Computed properties of InGaAt6 (C2)

InGaAt6 was derived from InAt3 (C2/m; itself a constructed crystal) by replacing 50% of the In by Ga in an ordered pattern.

The geometry is from r2SCAN+D3(BJ) (our DFT code, 620 eV cutoff) under symmetry constraints. Values from the hybrid HSE06+D3(BJ) (our DFT code) and rVV10 (our DFT code) follow a separate relaxation.

Computing times, on virtual CPUs of a shared AMD EPYC server
Method | k-points | One run
r2SCAN+D3(BJ) (our DFT code) | 6×6×5 | 3.9 min on 2 CPUs
rVV10 (our DFT code) | 6×6×5 | 3.7 min on 2 CPUs
r2SCAN+D4 (VASP) | 6×6×5 | not given
B1WC (VASP) | 3×3×3 | not given
HSE06+D3(BJ) (our DFT code) | 2×2×2 | 1.7 min on 2 CPUs
One run is the wall time to compute the 8-atom cell from scratch, at fixed geometry with those k-points, plus any analysis of its bands, orbitals and charges, which differs between methods. Semilocal runs correct the energies, forces and stresses of HSE06+D3(BJ) (our DFT code) for a coarse k-mesh, and a single run's time leaves them out.

Spin-orbit coupling splits the 6p bands of At by 2 eV or more, so the gaps, masses and densities of states of a method without it are rough. HSE06+D3(BJ) (our DFT code): In tests on layered crystals, this functional made a layer's own lattice about 1% too small, and put the layers about 3% too close. The HSE06+D3(BJ) k-mesh is coarse, which can put its gap about 0.05 eV off.

The crystal is monoclinic (C2). Its primitive cell in POSCAR format:
InGaAt6
1.0
3.677 -6.3852 0.0144
3.677 6.3852 0.0144
-2.3563 0 7.0126
Ga In At
1 1 6
Direct
0.8322 0.1678 0
0.1661 0.8339 0
0.2253 0.2369 0.2481
0.7631 0.7747 0.7519
0.9176 0.5659 0.2465
0.0716 0.4099 0.7585
0.4341 0.0824 0.7535
0.5901 0.9284 0.2415

Property | Method and value
Band gap (eV) | r2SCAN+D3(BJ) gives 0.95, HSE06+D3(BJ) gives 1.20, rVV10 gives 0.24
Formation energy (eV/atom) | r2SCAN+D3(BJ) gives −0.637, HSE06+D3(BJ) gives −0.643, rVV10 gives −0.446
Volume per atom (Å³) | r2SCAN+D3(BJ) gives 41.22, HSE06+D3(BJ) gives 38.18, rVV10 gives 41.38
Bulk modulus (GPa) | HSE06+D3(BJ) gives 18

In r2SCAN+D3(BJ) the gap is indirect; the valence edge is mainly At p; the conduction edge is mainly At p and Ga s. BEEF-vdW in the program VASP disagrees on the volume per atom, giving 47.52 Å³.

At 0 K, r2SCAN+D3(BJ) finds no imaginary vibration at the zone centre. Its r2SCAN+D3(BJ) energy of mixing from InAt3 and GaAt3 in the C2/m structure is +4 meV/atom.